Relaxed structures: F-43m NbFeSb(110) on F-43m LiZnN(110)

2 cells of NbFeSb(110) on 3 of LiZnN(110), with [001] along [1-1-2]; the film is strained by +0.7% and +0.7% in the plane and −0.5% along its normal. The learned potential PET-MAD placed the film on the substrate, for up to three pairs of terminations. DFT then relaxed up to 6 Å on each side of the interface, with the rest of the substrate held and the rest of the film rigid, and the same atoms of each slab alone.

The interface (22 Fe, 39 Li, 39 N, 22 Nb, 22 Sb and 39 Zn atoms), relaxed in r2SCAN+rVV10:
183
Lattice="3.4364 4.8597 0 -6.8727 4.8597 0 0 0 57.6" pbc="T T F"
Li -0.003 0.002 6.735
Li -3.439 4.862 6.735
Li -0.003 4.862 6.735
N -1.715 3.62 7.093
N 1.721 3.62 7.093
N -1.715 8.48 7.093
Zn -3.436 2.649 7.251
Zn 0 2.649 7.251
Zn -3.436 7.509 7.251
N 0 1.207 8.716
Zn -5.156 4.84 8.691
Zn -1.72 4.84 8.691
Zn 1.717 4.84 8.691
N -3.436 6.067 8.716
N 0 6.067 8.716
Li -1.718 2.38 8.83
Li -5.154 7.239 8.83
Li -1.718 7.239 8.83
Li -0.001 0.005 10.449
Li -3.437 4.864 10.449
Li -0.001 4.864 10.449
Zn -3.436 2.446 10.488
Zn 0.001 2.446 10.488
N -5.154 3.646 10.478
N -1.717 3.645 10.478
N 1.719 3.645 10.478
Zn -3.436 7.306 10.488
N 0 1.215 12.175
Li -1.718 2.43 12.175
Li 1.718 2.43 12.175
Zn -5.154 4.86 12.175
Zn -1.718 4.86 12.175
Zn 1.718 4.86 12.175
N -3.436 6.075 12.175
N 0 6.075 12.175
Li -1.718 7.29 12.175
Li 0 0 13.893
Zn -3.436 2.43 13.893
Zn 0 2.43 13.893
N -5.154 3.645 13.893
N -1.718 3.645 13.893
N 1.718 3.645 13.893
Li -3.436 4.86 13.893
Li 0 4.86 13.893
Zn -3.436 7.29 13.893
N 0 1.215 15.611
Li -1.718 2.43 15.611
Li 1.718 2.43 15.611
Zn -5.154 4.86 15.611
Zn -1.718 4.86 15.611
Zn 1.718 4.86 15.611
N -3.436 6.075 15.611
N 0 6.075 15.611
Li -1.718 7.29 15.611
Li 0 0 17.329
Zn -3.436 2.43 17.329
Zn 0 2.43 17.329
N -5.154 3.645 17.329
N -1.718 3.645 17.329
N 1.718 3.645 17.329
Li -3.436 4.86 17.329
Li 0 4.86 17.329
Zn -3.436 7.29 17.329
N 0 1.215 19.048
Li -1.718 2.43 19.048
Li 1.718 2.43 19.048
Zn -5.154 4.86 19.048
Zn -1.718 4.86 19.048
Zn 1.718 4.86 19.048
N -3.436 6.075 19.048
N 0 6.075 19.048
Li -1.718 7.29 19.048
Li 0 0 20.766
Zn -3.436 2.43 20.766
Zn 0 2.43 20.766
N -5.155 3.645 20.766
N -1.718 3.645 20.766
N 1.718 3.645 20.766
Li -3.436 4.86 20.766
Li 0 4.86 20.766
Zn -3.436 7.29 20.766
N 0 1.215 22.484
Li -1.718 2.43 22.484
Li 1.718 2.43 22.484
Zn -5.154 4.86 22.484
Zn -1.718 4.86 22.484
Zn 1.718 4.86 22.484
N -3.436 6.075 22.484
N 0 6.075 22.484
Li -1.718 7.29 22.484
Zn -3.42 2.459 24.14
Zn 0.009 2.424 24.234
N -1.704 3.64 24.183
N 1.702 3.646 24.249
Li -3.319 4.867 24.237
Li -0.092 4.851 24.195
Zn -3.502 7.268 24.246
N -1.722 8.498 24.155
Li -3.404 9.686 24.171
Zn 1.699 5.045 25.732
Zn -5.091 4.844 25.822
N 0.017 6.089 25.847
Li -1.707 7.295 25.792
N -0.036 1.188 25.947
Li -1.771 2.573 25.878
N -3.404 6.056 25.922
Zn -1.623 4.94 26.128
Li 1.614 2.348 26.229
N -1.68 8.425 27.449
N -1.864 3.65 27.603
Zn -0.086 7.182 27.578
Li -3.618 4.793 27.695
Li -6.508 4.855 27.713
Zn -3.211 7.237 27.666
Zn -0.499 2.141 27.872
N -5.097 7.33 28.248
Li 0.999 4.276 28.568
Nb -2.034 3.609 29.66
Fe -4.652 3.767 29.725
Nb -5.486 6.288 29.861
Fe -1.19 1.317 30.028
Sb -0.423 6.078 29.95
Sb -3.679 8.775 30.225
Sb -3.774 4.898 31.892
Sb -0.371 2.555 32.027
Nb -2.047 7.326 32.022
Fe -4.642 7.363 32.003
Fe -1.232 4.968 32.078
Nb 1.312 4.981 32.076
Fe -1.222 1.297 34.095
Fe -4.655 3.732 34.057
Nb -2.084 3.756 34.08
Nb -5.5 6.149 34.063
Sb -0.353 6.184 34.133
Sb -3.788 8.592 34.096
Sb -0.358 2.521 36.168
Fe -1.223 4.944 36.167
Nb 1.357 4.946 36.167
Sb -3.795 4.95 36.168
Fe -4.659 7.374 36.167
Nb -2.079 7.376 36.167
Fe -1.223 1.299 38.247
Fe -4.659 3.729 38.247
Nb -2.079 3.731 38.247
Nb -5.515 6.161 38.247
Sb -0.358 6.165 38.247
Sb -3.795 8.595 38.247
Sb -0.358 2.521 40.327
Fe -1.223 4.944 40.326
Nb 1.357 4.946 40.326
Sb -3.795 4.95 40.327
Fe -4.659 7.374 40.326
Nb -2.079 7.376 40.326
Fe -1.223 1.299 42.406
Fe -4.659 3.729 42.406
Nb -2.079 3.731 42.406
Nb -5.515 6.161 42.406
Sb -0.358 6.165 42.407
Sb -3.795 8.595 42.407
Sb -0.358 2.521 44.486
Fe -1.223 4.944 44.486
Nb 1.357 4.946 44.485
Sb -3.795 4.95 44.486
Fe -4.659 7.374 44.486
Nb -2.079 7.376 44.485
Fe -1.23 1.29 46.528
Fe -4.667 3.72 46.528
Nb -2.088 3.719 46.535
Nb -5.525 6.149 46.535
Sb -0.368 6.155 46.597
Sb -3.804 8.584 46.597
Sb -0.362 2.521 48.585
Sb -3.798 4.951 48.585
Fe -1.26 4.894 48.657
Nb 1.353 4.945 48.721
Fe -4.697 7.324 48.657
Nb -2.083 7.375 48.721
Fe -1.227 1.297 50.545
Fe -4.663 3.727 50.545
Nb -2.115 3.689 50.604
Nb -5.551 6.119 50.604
Sb -0.411 6.1 50.903
Sb -3.847 8.53 50.903

The strained slab of F-43m NbFeSb(110) alone (22 Fe, 22 Nb and 22 Sb atoms), relaxed in r2SCAN+rVV10:
66
Lattice="3.4364 4.8597 0 -6.8727 4.8597 0 0 0 34.56" pbc="T T F"
Sb -0.395 6.07 6.716
Sb -3.832 8.5 6.716
Nb -2.076 3.695 7.028
Nb -5.512 6.125 7.028
Fe -1.197 1.292 7.051
Fe -4.633 3.722 7.051
Fe -1.232 4.888 8.927
Nb 1.403 4.97 8.894
Fe -4.668 7.318 8.927
Nb -2.033 7.399 8.894
Sb -0.322 2.531 9.027
Sb -3.758 4.96 9.027
Sb -0.349 6.137 11.02
Sb -3.785 8.566 11.02
Fe -1.206 1.28 11.06
Fe -4.642 3.71 11.06
Nb -2.071 3.701 11.068
Nb -5.508 6.131 11.068
Sb -0.343 2.5 13.122
Sb -3.78 4.93 13.122
Fe -1.208 4.924 13.122
Nb 1.372 4.926 13.121
Fe -4.644 7.353 13.122
Nb -2.064 7.355 13.121
Fe -1.208 1.279 15.201
Fe -4.644 3.709 15.201
Nb -2.064 3.711 15.201
Nb -5.5 6.141 15.201
Sb -0.343 6.145 15.202
Sb -3.78 8.575 15.202
Sb -0.343 2.5 17.281
Sb -3.78 4.93 17.281
Fe -1.208 4.924 17.281
Nb 1.372 4.926 17.281
Fe -4.644 7.353 17.281
Nb -2.064 7.355 17.281
Fe -1.208 1.279 19.36
Fe -4.644 3.709 19.36
Nb -2.064 3.711 19.36
Nb -5.5 6.141 19.36
Sb -0.343 6.145 19.361
Sb -3.78 8.575 19.361
Sb -0.343 2.5 21.44
Sb -3.78 4.93 21.44
Fe -1.208 4.924 21.44
Nb 1.372 4.926 21.44
Fe -4.644 7.353 21.44
Nb -2.064 7.355 21.44
Fe -1.215 1.27 23.483
Fe -4.652 3.699 23.483
Nb -2.074 3.699 23.49
Nb -5.51 6.129 23.49
Sb -0.353 6.134 23.551
Sb -3.789 8.564 23.551
Sb -0.347 2.501 25.54
Sb -3.783 4.931 25.54
Fe -1.246 4.874 25.612
Fe -4.682 7.303 25.612
Nb 1.368 4.925 25.676
Nb -2.068 7.355 25.676
Fe -1.212 1.277 27.499
Fe -4.648 3.707 27.499
Nb -2.1 3.669 27.559
Nb -5.536 6.099 27.559
Sb -0.396 6.08 27.857
Sb -3.832 8.51 27.857
